Relaxed point defects in YAl2N3 (Cmc21)

Each is one defect in a periodic cell, named by the atoms that it adds and removes. Nearby atoms may have rearranged, and its site needn't be the most stable one. Unless it was free, the lattice is the bulk crystal's, which may come from another functional.

One interstitial As atom (Al24AsN36Y12, charge -1), loosely relaxed in r2SCAN:
73
Lattice="10.1261 0 0 0 0 10.2523 5.0631 -8.6059 5.1262" pbc="T T T"
N 2.996 -0.823 0.556
N 7.1 -0.823 0.557
Al 3.201 -0.927 2.388
Al 6.894 -0.927 2.387
Al 8.327 -3.859 2.466
Al 11.892 -3.857 2.461
N 5.048 -1.4 2.533
Y 5.046 -3.824 2.577
Y 10.108 -1.172 2.56
N 1.963 -2.107 3.133
N 8.128 -2.108 3.134
N 3.121 -4.948 3.163
N 6.971 -4.949 3.166
Y 5.043 -0.856 4.823
Al 8.317 -7.74 4.967
Al 11.9 -7.739 4.968
Al 1.791 -1.973 5.018
Al 8.298 -1.975 5.019
Al 3.187 -4.932 5.051
Al 6.903 -4.936 5.052
Y 10.107 -4.701 5.124
Y 5.042 -7.421 5.196
N 10.108 -7.095 5.226
As 5.044 -3.224 5.213
N 10.108 -1.3 5.275
N 5.046 -5.023 5.652
N 8.195 -3.738 5.709
N 12.019 -3.736 5.706
N 2.929 -0.671 5.738
N 7.161 -0.67 5.736
N 7.151 -6.625 5.771
N 13.059 -6.619 5.776
Y 10.109 -6.918 7.604
Al 6.81 -6.683 7.599
Al 13.407 -6.683 7.602
Al 8.34 -3.867 7.575
Al 11.878 -3.865 7.573
Al 3.249 -0.927 7.565
Al 6.844 -0.926 7.563
Y 10.107 -1.12 7.714
Y 5.046 -3.837 7.802
N 5.045 -7.461 7.871
N 10.109 -4.616 7.884
N 5.048 -1.341 8.011
N 1.958 -2.125 8.249
N 8.144 -7.824 8.334
N 12.074 -7.825 8.337
N 3.102 -4.946 8.286
N 6.989 -4.947 8.289
N 8.132 -2.127 8.25
Al 3.307 -4.726 10.138
Al 6.786 -4.729 10.14
Al 1.729 -1.962 10.114
Al 8.365 -1.964 10.114
Al 12.033 -7.55 10.188
Al 8.184 -7.55 10.187
Y 5.046 -7.601 10.274
Y 10.109 -4.698 10.295
Y 5.046 -1.631 10.299
N 5.048 -3.933 10.371
N 10.11 -1.24 10.387
N 10.107 -7.04 10.463
N 6.906 -6.443 10.848
N 13.312 -6.442 10.845
N 8.171 -3.693 10.843
N 12.046 -3.693 10.839
Al 6.76 -6.666 12.715
Al 13.456 -6.665 12.712
Y 10.109 -6.996 12.901
N 5.045 -7.432 12.998
N 10.11 -4.601 12.988
N 8.062 -7.798 13.378
N 12.158 -7.798 13.381

One interstitial As atom (Al24AsN36Y12, charge +1), loosely relaxed in r2SCAN:
73
Lattice="10.1261 0 0 0 0 10.2523 5.0631 -8.6059 5.1262" pbc="T T T"
N 3.026 -0.777 0.549
N 7.045 -0.842 0.539
Al 11.874 -3.832 2.423
Al 6.867 -0.952 2.36
Al 3.222 -0.934 2.368
Al 8.309 -3.831 2.458
Y 10.074 -1.209 2.527
N 5.048 -1.565 2.559
N 10.1 -4.479 2.765
Y 5.006 -3.894 2.764
N 3.027 -5.012 3.094
N 1.958 -2.085 3.106
N 6.985 -4.94 3.16
N 8.089 -2.095 3.151
Y 5.077 -0.834 4.694
Al 3.159 -5.182 4.903
Al 1.772 -1.85 4.95
Al 11.859 -7.76 4.96
Al 8.344 -7.676 4.976
Al 6.86 -4.919 5.03
Al 8.271 -1.947 5.018
Y 5.078 -7.501 5.195
N 10.119 -6.913 5.228
Y 10.118 -4.504 5.151
N 4.977 -4.736 5.325
N 10.108 -1.385 5.295
As 4.114 -3.067 5.605
N 2.22 -3.66 5.66
N 8.089 -3.701 5.698
N 2.994 -0.684 5.743
N 7.062 -0.729 5.728
N 13.107 -6.717 5.786
N 7.084 -6.597 5.764
Y 10.134 -6.807 7.581
Al 6.859 -6.728 7.615
Al 13.417 -6.737 7.629
Al 8.349 -3.843 7.56
Al 11.999 -3.829 7.602
Al 3.325 -0.919 7.611
Al 6.805 -0.946 7.589
N 10.189 -4.486 7.741
Y 10.128 -1.164 7.745
N 5.073 -7.492 7.877
Y 5.151 -3.922 7.923
N 5.077 -1.48 8.083
N 8.132 -2.124 8.241
N 12.022 -7.853 8.327
N 8.233 -7.849 8.334
N 3.145 -4.987 8.289
N 7.112 -5.009 8.33
N 2.005 -2.101 8.253
Al 8.337 -1.963 10.098
Al 1.767 -1.946 10.11
Al 12.007 -7.555 10.191
Al 8.256 -7.523 10.197
Al 3.331 -4.783 10.161
Al 6.825 -4.775 10.196
Y 10.116 -4.632 10.247
Y 5.086 -7.611 10.278
Y 5.027 -1.759 10.346
N 5.072 -4.052 10.432
N 10.114 -1.265 10.373
N 10.128 -6.976 10.459
N 13.335 -6.515 10.824
N 8.181 -3.68 10.846
N 12.083 -3.689 10.815
N 6.939 -6.491 10.869
Al 6.787 -6.679 12.728
Al 13.448 -6.736 12.677
Y 10.128 -6.838 12.904
N 5.057 -7.449 13.012
N 8.133 -7.775 13.381
N 12.115 -7.811 13.369

One interstitial As atom (Al24AsN36Y12, charge +3), loosely relaxed in r2SCAN:
73
Lattice="10.1261 0 0 0 0 10.2523 5.0631 -8.6059 5.1262" pbc="T T T"
N 3.107 -0.761 0.514
N 7.024 -0.759 0.591
Al 8.316 -3.767 2.439
Al 3.295 -0.948 2.426
Al 6.782 -0.942 2.447
Y 5.02 -4.023 2.452
Al 11.865 -3.8 2.475
Y 10.068 -1.025 2.498
N 10.088 -4.471 2.743
N 5.034 -1.739 2.738
N 6.979 -4.914 3.128
N 1.92 -2.028 3.076
N 8.142 -2.028 3.087
N 3.07 -4.972 3.158
Al 8.264 -1.866 4.917
Al 1.765 -1.816 4.923
Al 11.927 -7.664 5.005
Al 6.895 -4.852 4.985
Al 3.1 -4.709 4.978
Al 8.63 -7.593 5.062
Y 10.073 -4.52 5.151
Y 5.031 -1.877 5.203
N 10.075 -1.161 5.157
N 10.255 -6.84 5.33
N 4.998 -4.571 5.507
N 7.236 -6.539 5.704
N 8.055 -3.58 5.677
N 12.074 -3.509 5.705
N 3.134 -0.759 5.678
N 6.924 -0.802 5.693
As 4.718 -6.517 5.774
N 13.023 -6.375 5.851
Y 9.971 -1.336 7.443
Al 6.955 -6.628 7.544
N 4.987 -7.027 7.618
Al 8.267 -3.772 7.553
Al 11.869 -3.698 7.578
Al 3.292 -0.911 7.558
Al 6.778 -0.942 7.573
Y 10.114 -6.715 7.75
Al 13.194 -6.58 7.734
N 10.083 -4.345 7.782
N 5.017 -1.702 7.84
Y 5.029 -4.035 7.871
N 8.175 -7.816 8.246
N 12.016 -7.824 8.304
N 2.96 -4.863 8.335
N 7.058 -4.943 8.265
N 8.062 -2.067 8.291
N 1.899 -1.932 8.304
Al 8.409 -7.635 10.111
Al 6.872 -4.782 10.115
Al 8.34 -1.901 10.147
Al 11.848 -7.657 10.165
Al 3.249 -4.85 10.173
Al 1.852 -2.097 10.197
Y 5.103 -7.456 10.33
Y 10.079 -4.506 10.271
Y 5.115 -1.78 10.255
N 10.128 -6.839 10.402
N 5.051 -4.15 10.367
N 10.172 -1.441 10.482
N 13.231 -6.582 10.825
N 7.096 -6.5 10.761
N 8.09 -3.624 10.843
N 12.13 -3.743 10.895
Al 6.927 -6.596 12.571
N 5.15 -7.501 12.746
Al 13.451 -6.745 12.7
Y 10.183 -6.755 12.798
N 8.179 -7.754 13.434
N 12.098 -7.814 13.397
Y 6.134 -8.231 14.694

One interstitial As atom (Al24AsN36Y12, atomic moments summing to 0.7 μB), loosely relaxed in r2SCAN:
73
Lattice="10.1261 0 0 0 0 10.2523 5.0631 -8.6059 5.1262" pbc="T T T"
N 3.023 -0.812 0.549
N 7.077 -0.827 0.535
Al 6.901 -0.947 2.349
Al 11.869 -3.841 2.442
Al 3.217 -0.947 2.372
Al 8.324 -3.825 2.451
N 5.065 -1.526 2.514
Y 10.113 -1.161 2.549
N 10.095 -4.539 2.731
Y 5.008 -3.889 2.726
N 3.046 -4.98 3.139
N 1.961 -2.098 3.122
N 8.13 -2.085 3.148
N 6.997 -4.928 3.164
Y 5.133 -0.79 4.648
Al 8.339 -7.727 4.959
Al 11.877 -7.749 4.956
Al 3.102 -5.037 4.992
Al 6.901 -4.931 5.037
Al 1.794 -1.948 4.999
Al 8.303 -1.93 5.029
Y 10.049 -4.622 5.108
Y 5.052 -7.413 5.202
N 10.113 -7.004 5.215
N 10.124 -1.295 5.293
N 5.039 -4.913 5.406
As 4.549 -3.12 5.471
N 8.092 -3.681 5.716
N 12.033 -3.742 5.673
N 3.052 -0.737 5.709
N 7.105 -0.694 5.734
N 13.07 -6.662 5.793
N 7.143 -6.61 5.77
Y 10.127 -6.834 7.57
Al 6.858 -6.709 7.613
Al 13.393 -6.714 7.625
Al 8.329 -3.839 7.58
Al 11.904 -3.85 7.564
Al 3.318 -0.959 7.574
Al 6.817 -0.948 7.581
Y 10.126 -1.104 7.742
N 10.114 -4.556 7.826
N 5.062 -7.446 7.877
Y 5.085 -3.931 7.899
N 5.074 -1.449 8.086
N 1.976 -2.117 8.236
N 8.152 -2.108 8.244
N 12.029 -7.856 8.344
N 8.217 -7.848 8.332
N 3.089 -4.973 8.295
N 7.05 -4.986 8.324
Al 1.747 -1.948 10.101
Al 8.364 -1.948 10.1
Al 8.247 -7.565 10.201
Al 12.024 -7.537 10.208
Al 3.299 -4.756 10.162
Al 6.817 -4.764 10.186
Y 5.071 -7.579 10.283
Y 10.105 -4.664 10.255
Y 5.048 -1.736 10.332
N 5.055 -4.038 10.429
N 10.12 -1.224 10.382
N 10.13 -6.998 10.466
N 13.322 -6.473 10.848
N 8.174 -3.671 10.84
N 12.053 -3.683 10.827
N 6.955 -6.486 10.866
Al 6.79 -6.669 12.728
Al 13.446 -6.693 12.706
Y 10.118 -6.905 12.897
N 5.056 -7.399 13.016
N 8.105 -7.808 13.363
N 12.131 -7.807 13.367

One interstitial As atom (Al24AsN36Y12, charge +2, atomic moments summing to 0.7 μB), loosely relaxed in r2SCAN:
73
Lattice="10.1261 0 0 0 0 10.2523 5.0631 -8.6059 5.1262" pbc="T T T"
N 3.03 -0.761 0.544
N 7.012 -0.837 0.523
Al 6.856 -0.96 2.346
Al 11.894 -3.83 2.434
Al 3.229 -0.944 2.361
Al 8.298 -3.826 2.469
N 5.041 -1.621 2.541
Y 10.081 -1.235 2.549
Y 5.015 -3.926 2.63
N 10.104 -4.435 2.767
N 3.039 -5.022 3.119
N 1.982 -2.091 3.128
N 8.08 -2.089 3.147
N 6.963 -4.946 3.162
Y 5.08 -0.778 4.649
Al 3.183 -5.178 4.927
Al 11.847 -7.741 4.964
Al 8.349 -7.648 4.987
Al 6.86 -4.912 5.029
Al 8.255 -1.946 5.01
Al 1.78 -1.825 4.96
Y 5.082 -7.57 5.202
N 10.119 -6.871 5.241
Y 10.133 -4.452 5.154
N 10.107 -1.414 5.297
N 4.975 -4.646 5.37
As 4.155 -3.019 5.601
N 8.089 -3.702 5.695
N 2.31 -3.618 5.692
N 3.002 -0.665 5.737
N 7.052 -0.719 5.714
N 13.133 -6.727 5.78
N 7.057 -6.593 5.763
Al 6.869 -6.759 7.617
Y 10.132 -6.758 7.592
Al 13.41 -6.761 7.631
Al 8.345 -3.842 7.557
Al 12.01 -3.815 7.626
Al 6.792 -0.964 7.558
Al 3.296 -0.901 7.6
N 10.2 -4.435 7.726
Y 10.106 -1.198 7.746
N 5.074 -7.5 7.889
Y 5.171 -4.01 7.945
N 5.042 -1.611 7.975
N 8.099 -2.133 8.247
N 8.259 -7.861 8.333
N 11.996 -7.859 8.324
N 3.138 -5.003 8.292
N 7.139 -5.038 8.339
N 2.002 -2.085 8.261
Al 8.311 -1.968 10.104
Al 1.771 -1.94 10.116
Al 8.258 -7.502 10.198
Al 12.005 -7.534 10.194
Al 3.322 -4.795 10.161
Al 6.845 -4.793 10.203
Y 5.081 -7.63 10.294
Y 10.118 -4.596 10.251
Y 5.011 -1.75 10.311
N 5.079 -4.06 10.408
N 10.102 -1.305 10.385
N 10.129 -6.942 10.458
N 13.341 -6.517 10.843
N 12.107 -3.68 10.828
N 6.926 -6.5 10.884
N 8.167 -3.68 10.859
Al 13.435 -6.761 12.699
Al 6.784 -6.699 12.742
Y 10.125 -6.779 12.905
N 5.051 -7.477 13.032
N 8.161 -7.769 13.389
N 12.068 -7.831 13.365
